Relaxed surfaces of Al2V4O9 (P-3c1)

Miller indices refer to the conventional cell with roughly a = 4.9 Å, c = 13.5 Å. A slab's termination, or an adsorbate's site, needn't be the most stable one. Unless it was free, the lattice is the bulk crystal's, which may come from another functional.

A (0001) slab (8 Al, 36 O and 16 V atoms), relaxed in r2SCAN:
60
Lattice="4.9887 0 0 0 8.4691 0 0 0 27.6956" pbc="T T F"
V 4.969 2.766 7.804
V 2.474 7.001 7.804
O 0.86 1.292 8.237
O 3.235 2.851 8.226
O 3.354 5.526 8.237
O 0.74 7.085 8.226
O 3.367 0.042 8.285
O 0.873 4.276 8.285
Al 2.488 4.21 9.209
Al 4.982 8.444 9.209
V 2.508 1.375 9.445
V 0.014 5.609 9.445
O 4.272 1.204 10.474
O 1.788 2.912 10.453
O 3.975 4.195 10.472
O 1.778 5.438 10.474
O 4.282 7.147 10.453
O 1.48 8.43 10.472
V 4.969 2.804 11.366
V 2.475 7.039 11.366
Al 2.491 4.173 11.823
Al 4.985 8.407 11.823
O 0.728 1.411 12.677
O 3.392 2.819 12.691
O 0.844 4.043 12.679
O 3.223 5.646 12.677
O 0.897 7.054 12.691
O 3.339 8.278 12.679
V 2.498 1.353 13.658
V 0.004 5.588 13.658
V 4.985 2.729 14.037
V 2.49 6.963 14.037
O 1.65 0.039 15.017
O 4.091 1.263 15.004
O 1.766 2.671 15.019
O 4.144 4.274 15.017
O 1.597 5.498 15.004
O 4.26 6.906 15.019
Al 2.498 4.144 15.873
Al 0.003 8.379 15.873
V 2.514 1.278 16.33
V 0.02 5.513 16.33
O 0.707 1.17 17.242
O 3.211 2.878 17.222
O 1.014 4.122 17.224
O 3.201 5.405 17.242
O 0.717 7.113 17.222
O 3.509 8.356 17.224
V 4.975 2.707 18.251
V 2.481 6.942 18.251
Al 2.501 4.107 18.486
Al 0.007 8.342 18.486
O 4.116 4.041 19.411
O 1.621 8.275 19.411
O 4.249 1.232 19.47
O 1.635 2.791 19.459
O 1.754 5.466 19.47
O 4.129 7.025 19.459
V 2.515 1.316 19.891
V 0.02 5.55 19.891

A (01-12) slab (16 Al, 72 O and 32 V atoms), relaxed in r2SCAN:
120
Lattice="4.9887 0 0 0 16.0195 0 0 0 27.6026" pbc="T T F"
O 4.212 6.455 7.289
O 3.271 14.465 7.289
O 4.183 1.142 7.444
O 3.3 9.152 7.444
O 3.398 3.728 7.461
O 4.085 11.738 7.461
V 2.662 0.158 7.733
V 4.821 8.167 7.733
V 2.596 5.488 7.819
V 4.887 13.498 7.819
Al 4.877 2.834 7.918
Al 2.606 10.844 7.918
O 1.442 1.745 8.302
O 0.917 4.33 8.29
O 1.053 9.755 8.302
O 1.577 12.34 8.29
O 1.551 7.14 8.376
O 0.943 15.15 8.376
Al 0.044 0.559 9.125
V 2.446 3.239 9.085
V 4.97 5.975 9.102
Al 2.451 8.568 9.125
V 0.048 11.249 9.085
V 2.513 13.984 9.102
O 4.126 7.807 9.533
O 3.357 15.817 9.533
O 4.256 2.387 9.575
O 3.22 5.096 9.632
O 3.227 10.397 9.575
O 4.263 13.106 9.632
O 0.754 0.633 10.82
O 1.741 8.643 10.82
O 1.793 3.324 10.937
O 0.821 5.924 10.933
O 0.702 11.334 10.937
O 1.673 13.934 10.933
V 4.988 2.466 11.343
Al 2.463 5.125 11.327
V 4.965 7.771 11.343
V 2.495 10.476 11.343
Al 0.032 13.134 11.327
V 2.519 15.781 11.343
O 3.964 3.961 12.008
O 3.378 6.582 12.001
O 3.519 11.971 12.008
O 4.105 14.591 12.001
O 3.403 1.368 12.059
O 4.08 9.378 12.059
V 0.002 0.185 12.689
Al 2.498 2.838 12.716
V 4.964 5.475 12.729
V 2.492 8.195 12.689
Al 4.985 10.848 12.716
V 2.519 13.485 12.729
O 0.854 2.035 13.084
O 1.773 4.629 13.062
O 1.64 10.045 13.084
O 0.721 12.639 13.062
O 0.732 7.33 13.173
O 1.762 15.34 13.173
O 3.226 2.892 14.429
O 4.257 10.901 14.429
O 4.134 0.177 14.518
O 4.268 5.593 14.541
O 3.349 8.187 14.518
O 3.216 13.603 14.541
V 4.987 2.027 14.913
V 2.47 4.747 14.873
Al 0.003 7.383 14.887
V 2.496 10.037 14.913
V 0.025 12.756 14.873
Al 2.491 15.393 14.887
O 1.586 0.844 15.544
O 0.909 8.854 15.544
O 0.883 3.64 15.602
O 1.469 6.261 15.594
O 1.611 11.65 15.602
O 1.025 14.27 15.594
V 2.47 2.45 16.26
Al 4.957 5.097 16.275
V 2.493 7.755 16.259
V 0.024 10.46 16.26
Al 2.526 13.107 16.275
V 0.001 15.765 16.259
O 3.316 4.298 16.67
O 4.287 6.898 16.666
O 4.167 12.308 16.67
O 3.196 14.907 16.666
O 4.235 1.579 16.783
O 3.248 9.589 16.783
O 0.726 5.126 17.97
O 1.762 7.834 18.028
O 1.769 13.135 17.97
O 0.732 15.844 18.028
O 1.631 2.415 18.069
O 0.863 10.425 18.069
Al 4.945 1.653 18.478
V 2.476 4.247 18.5
V 4.94 6.983 18.517
Al 2.538 9.663 18.478
V 0.019 12.257 18.5
V 2.543 14.993 18.517
O 4.045 3.082 19.227
O 3.438 11.091 19.227
O 3.547 0.467 19.3
O 3.412 5.892 19.312
O 3.936 8.477 19.3
O 4.071 13.901 19.312
Al 2.383 7.387 19.685
Al 0.112 15.397 19.685
V 0.102 4.733 19.783
V 2.392 12.743 19.783
V 2.326 2.054 19.87
V 0.168 10.064 19.87
O 0.904 6.494 20.142
O 1.59 14.503 20.142
O 0.806 1.07 20.159
O 1.689 9.079 20.159
O 1.718 3.767 20.313
O 0.777 11.777 20.313

A (01-11) slab (24 Al, 108 O and 48 V atoms), relaxed in r2SCAN with the first 68 atoms held:
180
Lattice="9.8292 0 0 -2.6632 14.1462 0 0 0 27.4404" pbc="T T F"
O 0.554 4.111 11.383
O 5.468 4.111 11.383
V 2.27 3.167 11.649
V 7.184 3.167 11.649
Al 2.154 12.22 11.785
Al 7.069 12.22 11.785
O 3.826 1.859 11.992
O 8.741 1.859 11.992
O -1.131 11.363 11.955
O 3.783 11.363 11.955
O 1.492 6.681 12.239
O 6.406 6.681 12.239
V -0.222 5.785 12.295
V 4.693 5.785 12.295
V 2.306 0.628 12.485
V 7.22 0.628 12.485
O -2.071 13.878 12.542
O 2.843 13.878 12.542
O 3.172 4.554 12.788
O 8.086 4.554 12.788
O 0.552 9.196 12.825
O 5.467 9.196 12.825
Al 2.181 8.339 12.995
Al 7.095 8.339 12.995
V -0.186 3.246 13.131
V 4.729 3.246 13.131
O 1.53 2.302 13.398
O 6.445 2.302 13.398
O -1.288 7.083 13.43
O 3.627 7.083 13.43
O 1.427 11.837 13.458
O 6.341 11.837 13.458
V -0.323 10.879 13.693
V 4.591 10.879 13.693
Al 2.228 5.784 13.823
Al 7.142 5.784 13.823
O 0.584 4.932 13.981
O 5.498 4.932 13.981
O 3.069 9.574 14.063
O 7.984 9.574 14.063
O 3.019 0.251 14.247
O 7.933 0.251 14.247
V 2.074 13.51 14.381
V 6.989 13.51 14.381
V -0.271 8.332 14.502
V 4.644 8.332 14.502
O 1.447 7.445 14.636
O 6.362 7.445 14.636
O -1.266 12.268 14.82
O 3.649 12.268 14.82
O 3.883 2.764 14.902
O 8.797 2.764 14.902
Al 2.239 1.911 15.06
Al 7.153 1.911 15.06
V 2.127 10.963 15.19
V 7.041 10.963 15.19
O 0.376 10.005 15.425
O 5.291 10.005 15.425
O 0.84 0.613 15.452
O 5.754 0.613 15.452
O 2.936 5.394 15.485
O 7.851 5.394 15.485
V -0.262 4.449 15.752
V 4.652 4.449 15.752
Al -0.378 13.503 15.887
Al 4.537 13.503 15.887
O 1.251 12.646 16.058
O 6.166 12.646 16.058
O 0.445 0.433 7.18
O 5.36 0.433 7.18
O 3.002 2.861 7.271
O 7.917 2.861 7.271
V -0.333 2.062 7.714
V 4.581 2.062 7.714
O -0.933 5.509 8.142
O 3.982 5.509 8.142
V 2.378 4.511 8.193
V 7.293 4.511 8.193
O 0.549 12.625 8.441
O 5.463 12.625 8.441
V 1.966 13.573 8.471
V 6.881 13.573 8.471
O 0.718 3.313 8.648
O 5.633 3.313 8.648
O 3.066 7.945 8.878
O 7.98 7.945 8.878
V 2.321 2.033 9.043
V 7.235 2.033 9.043
Al -0.347 6.998 9.052
Al 4.567 6.998 9.052
O 1.233 5.815 9.247
O 6.147 5.815 9.247
O 4.034 1.014 9.351
O 8.949 1.014 9.351
O -1.154 10.609 9.472
O 3.76 10.609 9.472
Al -0.177 4.534 9.714
Al 4.737 4.534 9.714
V 2.307 9.559 9.69
V 7.222 9.559 9.69
O 0.657 8.338 9.82
O 5.572 8.338 9.82
O 3.094 3.685 9.86
O 8.008 3.685 9.86
V -0.27 12.169 10.142
V 4.645 12.169 10.142
O -2.01 13.203 10.074
O 2.904 13.203 10.074
V 2.181 7.05 10.361
V 7.096 7.05 10.361
O -0.93 6.131 10.579
O 3.984 6.131 10.579
O 1.274 10.965 10.706
O 6.188 10.965 10.706
O 1.486 1.496 10.818
O 6.401 1.496 10.818
Al 4.784 0.614 11.015
Al 9.699 0.614 11.015
V -0.279 9.709 11.104
V 4.636 9.709 11.104
O 2.915 8.712 11.344
O 7.829 8.712 11.344
O 0.698 13.452 11.332
O 5.613 13.452 11.332
O 1.326 3.166 16.124
O 6.24 3.166 16.124
O -1.039 7.986 16.25
O 3.876 7.986 16.25
V 2.133 7.013 16.434
V 7.048 7.013 16.434
V -0.204 1.916 16.516
V 4.711 1.916 16.516
O 3.001 0.981 16.687
O 7.915 0.981 16.687
O 0.564 5.817 16.936
O 5.479 5.817 16.936
O 2.937 10.423 16.933
O 7.852 10.423 16.933
Al -0.319 9.595 17.112
Al 4.595 9.595 17.112
V 2.107 4.524 17.445
V 7.022 4.524 17.445
O 3.858 3.493 17.53
O 8.772 3.493 17.53
O 1.115 8.286 17.582
O 6.03 8.286 17.582
O -1.106 13.104 17.554
O 3.809 13.104 17.554
Al -0.433 7.117 17.749
Al 4.481 7.117 17.749
V 2.067 12.071 17.751
V 6.982 12.071 17.751
O 2.989 6.133 17.968
O 7.904 6.133 17.968
O 0.546 10.822 18.212
O 5.461 10.822 18.212
O 0.664 1.468 18.281
O 5.578 1.468 18.281
V 2.405 0.617 18.498
V 7.32 0.617 18.498
V 2.254 9.55 18.591
V 7.169 9.55 18.591
O -1.081 8.601 18.668
O 3.834 8.601 18.668
Al -0.128 3.028 18.966
Al 4.787 3.028 18.966
O 1.291 4.004 18.999
O 6.206 4.004 18.999
O 1.131 13.424 18.998
O 6.046 13.424 18.998
V -0.54 12.207 19.216
V 4.375 12.207 19.216
O -2.053 11.199 19.456
O 2.861 11.199 19.456
Al -0.038 0.481 19.68
Al 4.877 0.481 19.68
O 3.85 1.879 19.964
O 8.764 1.879 19.964
O -1.182 13.898 20.099
O 3.732 13.898 20.099

A (11-20) slab (24 Al, 108 O and 48 V atoms), relaxed in r2SCAN:
180
Lattice="8.4691 0 0 -0.1523 13.5017 0 0 0 29.0538" pbc="T T F"
O 4.297 3.318 7.326
O 6.969 12.297 7.442
O 1.307 7.886 7.522
O 1.191 3.385 7.64
O 4.213 7.739 7.584
O 6.876 7.922 7.619
O 1.362 12.366 7.627
O 3.972 12.446 7.559
O 7.218 3.371 7.68
V 2.815 4.12 8.225
V 5.65 13.113 8.245
V 5.576 2.629 8.266
V 2.65 7.166 8.285
V 5.54 9.185 8.335
V 2.725 11.13 8.287
V 2.808 0.162 8.408
V 5.634 6.589 8.419
Al 8.346 8.671 8.383
Al -0.113 11.604 8.357
Al 8.429 2.163 8.467
Al -0.007 4.59 8.465
O 1.06 10.122 8.783
O 6.967 1.152 8.857
O 1.458 5.602 8.877
O 7.138 10.117 8.865
O 4.042 5.565 9.048
O 4.375 1.187 9.077
O 1.311 1.196 9.196
O 7.113 5.578 9.183
O 4.1 10.106 9.263
O -0.015 3.385 9.884
O 5.496 7.939 9.885
O 2.732 12.319 9.89
O 5.467 3.346 10.011
O 2.98 3.385 10.04
O 0.014 7.922 10.005
O 2.672 7.907 10.031
O 5.552 12.333 10.049
O 8.219 12.33 9.999
Al 4.247 2.018 10.737
Al 4.136 4.735 10.728
V 7.048 0.182 10.793
V 6.983 4.296 10.846
V 1.324 6.561 10.804
V 6.986 6.894 10.829
Al 4.137 8.809 10.813
V 1.275 9.281 10.773
V 6.935 10.997 10.776
Al 4.093 11.467 10.81
V 1.245 13.365 10.824
V 1.439 2.462 10.865
O 2.81 1.164 11.513
O 5.58 5.583 11.492
O 2.872 10.122 11.474
O 5.35 10.132 11.48
O 0.073 1.182 11.65
O 5.586 1.168 11.669
O 2.802 5.585 11.661
O 8.313 5.575 11.665
O 8.344 10.126 11.807
O 4.213 3.382 12.214
O 1.276 7.939 12.353
O 4.256 7.922 12.432
O 3.962 12.332 12.442
O 6.955 12.32 12.364
O 1.195 3.382 12.605
O 7.174 3.367 12.598
O 6.905 7.92 12.56
O 1.322 12.333 12.558
V 5.573 2.475 13.247
V 2.801 4.288 13.236
V 2.802 0.183 13.295
Al 8.436 2.033 13.298
Al 8.405 4.711 13.307
V 5.569 6.569 13.287
V 2.733 6.921 13.272
Al -0.087 8.792 13.279
V 5.535 9.246 13.297
V 2.694 11.008 13.298
Al 8.315 11.461 13.283
V 5.501 13.324 13.274
O 6.975 1.171 14.027
O 1.4 5.579 14.025
O 1.118 10.131 13.999
O 7.107 10.126 14.015
O 4.341 1.169 14.128
O 4.046 5.58 14.125
O 1.338 1.165 14.176
O 7.033 5.588 14.174
O 4.105 10.128 14.286
O 8.415 3.377 14.768
O 0.03 7.92 14.926
O 5.497 7.916 14.878
O 2.723 12.339 14.88
O 8.205 12.331 14.929
O 2.949 3.375 15.038
O 2.664 7.922 15.027
O 5.559 12.33 15.029
O 5.428 3.38 15.055
Al 4.094 11.462 15.746
V 7.043 0.17 15.782
Al 4.224 2.041 15.775
V 1.376 2.495 15.757
V 7.004 4.257 15.755
Al 4.156 4.71 15.771
V 1.343 6.573 15.78
V 6.96 6.934 15.758
Al 4.125 8.784 15.756
V 1.262 9.226 15.807
V 6.959 11.039 15.818
V 1.258 13.32 15.767
O 5.353 10.133 16.449
O 2.747 1.169 16.494
O 5.632 5.582 16.496
O 2.864 10.117 16.456
O 0.098 1.171 16.622
O 8.273 5.581 16.612
O 5.587 1.189 16.701
O 2.796 5.569 16.69
O -0.098 10.133 16.84
O 4.185 3.376 17.247
O 1.275 7.919 17.385
O 4.231 7.933 17.404
O 4.002 12.326 17.389
O 6.96 12.336 17.393
O 6.968 7.915 17.54
O 1.192 3.381 17.574
O 7.183 3.371 17.58
O 1.269 12.334 17.562
V 2.828 0.143 18.224
Al -0.022 2.058 18.241
Al 8.403 4.716 18.244
V 5.556 6.614 18.23
V 5.597 9.213 18.189
V 2.673 11.047 18.208
V 5.482 13.312 18.25
V 5.586 2.53 18.281
V 2.776 4.246 18.277
V 2.738 6.932 18.26
Al -0.064 8.769 18.317
Al 8.294 11.486 18.325
O 4.325 1.171 19.049
O 6.983 1.156 19.023
O 1.393 5.582 19.005
O 1.156 10.097 19.043
O 7.138 10.136 19.014
O 4.06 5.579 19.055
O 1.337 1.188 19.169
O 7.043 5.568 19.164
O 4.144 10.136 19.17
O 8.411 3.355 19.791
O 5.47 7.947 19.858
O 2.802 12.329 19.871
O 0.064 7.938 19.977
O 8.2 12.316 20.006
O 2.979 3.367 20.189
O 2.657 7.903 20.196
O 5.617 12.353 20.177
O 5.371 3.371 20.271
V 6.966 6.913 20.646
Al 4.118 8.914 20.587
Al 4.151 11.34 20.589
V 1.323 13.34 20.635
Al 4.188 1.921 20.671
V 1.382 2.435 20.719
Al 4.197 4.853 20.697
V 6.961 0.415 20.769
V 7.035 4.379 20.767
V 1.491 6.362 20.809
V 1.265 9.38 20.788
V 6.974 10.871 20.829
O 2.718 1.171 21.435
O 5.673 5.615 21.427
O 2.907 10.122 21.374
O 5.35 10.136 21.414
O 0.054 0.989 21.469
O 5.618 1.135 21.532
O 8.283 5.695 21.494
O 2.811 5.546 21.612
O -0.014 10.068 21.728
